Relaxed structures from a DFT study of H2O adsorbed on fluorinated α-Al2O3(1-102), with 8.2 terminal F and 8.2 bridging F per nm²

They can include metastable forms and reference structures, such as a clean host or a free molecule. Learned potentials proposed many of the starting structures, and made any amorphous part.

A slab (Al60F40H2O71), relaxed in r2SCAN+rVV10 with the first 60 atoms held:
173
Lattice="10.7983 0 0 0.6738 11.2722 0 0 0 29" pbc="T T F"
F 8.85 0.266 5
F 0.411 1.904 5.001
F 4.666 2.52 5.001
F 7.024 4.159 5.001
F 0.482 4.775 5.001
F 2.84 6.413 5.001
F 7.095 7.029 5
F 9.453 8.667 5.001
F 2.911 9.284 5.001
F 5.269 10.922 5.001
F 1.98 0.335 6.452
F 6.678 0.714 6.452
F 8.594 2.59 6.452
F 2.493 2.968 6.452
F 4.409 4.844 6.452
F 9.107 5.222 6.452
F 11.023 7.099 6.452
F 4.922 7.477 6.452
F 6.838 9.353 6.452
F 0.738 9.731 6.452
Al 8.525 0.551 6.565
Al 0.829 1.789 6.566
Al 4.34 2.805 6.566
Al 7.442 4.043 6.566
Al 10.954 5.06 6.566
Al 3.258 6.297 6.566
Al 6.769 7.314 6.565
Al 9.871 8.552 6.565
Al 2.585 9.569 6.565
Al 5.686 10.806 6.566
O 10.213 0.896 7.395
O 4.372 1.134 7.395
O 6.029 3.15 7.395
O 10.986 3.389 7.395
O 1.844 5.405 7.395
O 6.801 5.643 7.395
O 8.458 7.659 7.395
O 2.617 7.898 7.395
O 4.273 9.914 7.395
O 9.231 10.152 7.395
Al 2.865 0.33 8.176
Al 6.187 1.45 8.176
Al 9.479 2.585 8.176
Al 2.002 3.704 8.176
Al 5.295 4.839 8.176
Al 8.616 5.959 8.176
Al 1.11 7.094 8.176
Al 4.431 8.213 8.176
Al 7.724 9.348 8.176
Al 11.045 10.468 8.176
O 8.004 1.367 8.489
O 1.796 1.802 8.488
O 3.819 3.622 8.489
O 8.411 4.057 8.489
O 10.433 5.876 8.489
O 4.226 6.311 8.489
O 6.248 8.13 8.489
O 10.84 8.565 8.489
O 2.063 10.385 8.489
O 6.655 10.82 8.489
O 5.484 1.725 9.848
O 10.101 2.162 9.848
O 7.918 6.237 9.85
O 10.35 10.743 9.848
O 1.311 3.977 9.857
O 5.905 4.417 9.851
O 1.726 6.659 9.853
O 3.737 8.492 9.853
O 8.338 8.917 9.85
O 4.147 11.178 9.853
Al 8.589 0.926 10.197
Al 1.109 2.052 10.193
Al 4.409 3.181 10.191
Al 7.722 4.3 10.186
Al 11.019 5.433 10.189
Al 3.54 6.556 10.193
Al 6.835 7.697 10.19
Al 10.155 8.816 10.194
Al 2.645 9.955 10.193
Al 5.963 11.076 10.192
O 7.091 0.088 10.904
O 1.232 0.356 10.921
O 2.916 2.355 10.932
O 7.83 2.594 10.863
O 9.527 4.607 10.906
O 3.664 4.854 10.928
O 5.343 6.858 10.915
O 10.275 7.104 10.922
O 1.159 9.102 10.888
O 6.089 9.366 10.913
Al 6.378 1.757 11.639
Al 9.636 2.883 11.618
Al 2.169 4.003 11.647
Al 5.478 5.153 11.627
Al 8.771 6.268 11.624
Al 1.286 7.415 11.625
Al 4.594 8.542 11.621
Al 7.903 9.668 11.63
Al 11.197 10.798 11.636
Al 3.031 0.649 11.652
O 4.846 0.54 11.978
O 9.437 0.969 11.969
O 0.665 2.814 12.007
O 5.285 3.223 11.973
O 7.283 5.051 11.981
O 1.09 5.471 11.979
O 3.1 7.304 11.98
O 7.694 7.729 11.975
O 9.706 9.548 11.976
O 3.511 9.994 11.982
O 8.906 3.141 13.228
O 6.94 1.314 13.331
O 0.601 7.638 13.345
O 5.189 8.095 13.327
O 7.212 9.906 13.339
O 1.017 10.269 13.269
O 2.347 0.919 13.366
O 2.781 3.622 13.369
O 4.804 5.393 13.355
O 9.358 5.841 13.353
Al 5.488 0.121 13.642
Al 4.626 3.486 13.636
Al 7.941 4.547 13.636
Al 0.373 5.759 13.611
Al 3.748 6.885 13.639
Al 6.998 8.022 13.636
Al 2.78 10.273 13.646
Al 8.824 1.365 13.749
Al 1.123 2.337 13.715
Al 10.347 9.164 13.657
O 10.579 1.423 14.374
O 4.735 1.821 14.437
O 2.254 6.094 14.433
O 7.172 6.313 14.445
O 8.819 8.328 14.43
O 2.995 8.572 14.448
O 4.633 10.591 14.427
O 6.416 3.824 14.468
O 0.556 4.141 14.524
O 9.612 10.793 14.483
Al 2.332 4.384 15.054
Al 3.294 0.926 15.186
Al 5.775 5.422 15.249
Al 8.834 6.664 15.172
Al 1.589 7.692 15.211
Al 4.673 8.943 15.249
Al 8.185 9.945 15.243
Al 6.438 2.128 15.289
F 6.312 0.076 15.384
F 8.173 1.881 15.396
F 2.154 2.398 15.372
F 10.7 6.488 15.367
F 4.617 6.864 15.373
F 6.496 8.731 15.371
F 11.23 9.076 15.38
F 2.287 10.979 15.368
Al 11.229 11.24 15.378
F 4.081 4.271 15.452
F 8.965 4.739 15.543
Al 10.614 4.204 16.301
F 1.617 4.543 16.658
F 3.639 0.797 16.778
F 5.994 2.455 16.828
F 10.4 2.676 16.821
F 6.209 5.354 16.826
F 8.618 6.956 16.812
F 1.85 7.367 16.809
F 4.308 9.127 16.828
F 8.511 9.751 16.832
F 10.994 11.23 16.987
H 9.521 5.989 17.633
O 10.258 5.321 17.736
H 11.015 5.766 18.144
